Relaxed surfaces of LiCu3 (I4/mmm)

Miller indices refer to the conventional cell with roughly a = 3.6 Å, c = 7.2 Å. A slab's termination, or an adsorbate's site, needn't be the most stable one. Unless it was free, the lattice is the bulk crystal's, which may come from another functional.

A (112) slab (21 Cu and 7 Li atoms), relaxed in r2SCAN:
28
Lattice="4.415 0 0 0 5.0539 0 0 0 26.5727" pbc="T T F"
Li 1.49 2.527 6.564
Cu 1.492 0 7.166
Cu 3.708 1.224 7.184
Cu 3.708 3.83 7.184
Cu 2.221 1.288 9.146
Cu 0.058 2.527 9.115
Cu 2.221 3.766 9.146
Li 0.033 0 9.203
Cu 2.966 0 11.204
Cu 0.766 1.269 11.22
Li 2.989 2.527 11.215
Cu 0.766 3.784 11.22
Li 1.522 0 13.286
Cu 3.73 1.26 13.286
Cu 1.522 2.527 13.286
Cu 3.73 3.794 13.286
Cu 0.079 0 15.369
Cu 2.279 1.269 15.352
Li 0.056 2.527 15.358
Cu 2.279 3.784 15.352
Li 3.012 0 17.37
Cu 0.824 1.288 17.427
Cu 0.824 3.766 17.427
Cu 2.987 2.527 17.458
Cu 1.553 0 19.407
Cu 3.752 1.224 19.389
Cu 3.752 3.83 19.389
Li 1.555 2.527 20.009

A (001) slab (12 Cu and 4 Li atoms), relaxed in r2SCAN with the first 8 atoms held:
16
Lattice="3.5736 0 0 0 3.5736 0 0 0 26.8114" pbc="T T F"
Cu 1.787 0 10.69
Cu 0 1.787 10.69
Li 0 0 12.501
Cu 1.787 1.787 12.501
Cu 1.787 0 14.311
Cu 0 1.787 14.311
Cu 0 0 16.121
Li 1.787 1.787 16.121
Cu 1.787 0 7.137
Cu 0 1.787 7.137
Cu 0 0 8.87
Li 1.787 1.787 8.898
Cu 1.787 0 17.928
Cu 0 1.787 17.928
Cu 1.787 1.787 19.55
Li 0 0 20.108

A (100) slab (21 Cu and 7 Li atoms), relaxed in r2SCAN:
28
Lattice="3.5736 0 0 0 7.2408 0 0 0 24.8609" pbc="T T F"
Li 0 0 6.709
Cu 0 3.62 7.087
Cu 1.787 1.972 7.198
Cu 1.787 5.268 7.198
Cu 1.787 0 8.708
Cu 0 1.768 8.832
Cu 0 5.473 8.832
Li 1.787 3.62 8.932
Li 0 0 10.61
Cu 1.787 1.788 10.634
Cu 0 3.62 10.646
Cu 1.787 5.453 10.634
Cu 1.787 0 12.43
Cu 0 1.801 12.43
Li 1.787 3.62 12.43
Cu 0 5.44 12.43
Cu 1.787 1.788 14.227
Cu 0 3.62 14.215
Cu 1.787 5.453 14.227
Li 0 0 14.251
Li 1.787 3.62 15.929
Cu 0 1.768 16.029
Cu 0 5.473 16.029
Cu 1.787 0 16.153
Cu 1.787 1.972 17.663
Cu 1.787 5.268 17.663
Cu 0 3.62 17.774
Li 0 0 18.152

A (101) slab (15 Cu and 5 Li atoms), relaxed in r2SCAN with the first 8 atoms held:
20
Lattice="3.5736 0 0 -1.7868 4.0373 0 0 0 29.3618" pbc="T T F"
Cu 0 1.665 11.877
Cu 1.787 3.288 12.678
Li 1.787 0.874 13.479
Cu 0 2.497 14.28
Cu 0 0.083 15.081
Cu 1.787 1.707 15.883
Li 0 3.33 16.684
Cu 0 0.916 17.485
Li 0 0.106 6.909
Cu 1.787 1.689 8.053
Cu 0 3.276 8.622
Cu 0 0.816 9.457
Li 1.787 2.482 10.323
Cu 1.787 0.047 11.075
Cu 1.787 2.534 18.291
Cu 1.787 0.105 19.075
Li 0 1.716 19.878
Cu 1.787 3.372 20.722
Cu 1.787 0.907 21.509
Cu 0 2.513 22.107

A (213) slab (48 Cu and 16 Li atoms), relaxed in r2SCAN:
64
Lattice="4.415 0 0 -1.5225 15.7178 0 0 0 24.8002" pbc="T T F"
Li -1.359 15.585 6.93
Cu 2.325 1.31 7.623
Cu -0.744 9.094 7.628
Cu 0.1 2.405 7.817
Li 0.084 5.03 7.878
Cu 1.456 10.19 7.852
Li 1.445 12.783 8.02
Cu 2.305 3.65 8.161
Cu -0.747 11.441 8.187
Cu 2.302 6.126 8.795
Cu -0.747 13.903 8.838
Cu 1.462 15.135 9.03
Cu 0.072 7.313 9.066
Cu 0.773 0.6 9.383
Cu 2.219 8.478 9.438
Li 3.034 1.874 9.809
Li 0.015 9.725 9.82
Cu 0.803 3.142 10.06
Cu 2.185 10.989 10.102
Cu 3.051 4.357 10.357
Cu 0.016 12.183 10.413
Cu 0.802 5.555 10.675
Cu 2.178 13.4 10.727
Li 3.014 6.775 11.076
Li 0.01 14.618 11.106
Cu 3.737 0.103 11.404
Cu 0.779 7.972 11.428
Cu 1.522 1.35 11.708
Cu 2.951 9.222 11.754
Cu 3.74 2.578 12.056
Cu 0.733 10.421 12.106
Li 1.546 3.784 12.377
Li 2.945 11.64 12.424
Cu 3.758 5.002 12.694
Cu 0.752 12.845 12.744
Cu 1.54 6.201 13.046
Cu 2.969 14.073 13.092
Cu -0.703 7.451 13.372
Cu 0.754 15.32 13.396
Li 0.066 0.806 13.694
Li 1.477 8.649 13.725
Cu 2.314 2.023 14.073
Cu -0.726 9.868 14.125
Cu 0.06 3.241 14.388
Cu 1.44 11.067 14.443
Cu 2.307 4.434 14.698
Cu -0.726 12.281 14.74
Li 0.061 5.699 14.98
Li 1.457 13.549 14.992
Cu 2.272 6.946 15.363
Cu -0.697 14.824 15.418
Cu 0.005 8.11 15.735
Cu 3.03 0.289 15.77
Cu 0.824 1.521 15.962
Cu 2.189 9.298 16.006
Cu 0.823 3.983 16.614
Cu 2.186 11.774 16.639
Li 3.047 2.641 16.78
Cu 3.035 5.234 16.948
Li -0.008 10.394 16.923
Cu -0.024 13.019 16.983
Cu 0.82 6.33 17.173
Cu 2.167 14.113 17.178
Li -0.087 15.556 17.87
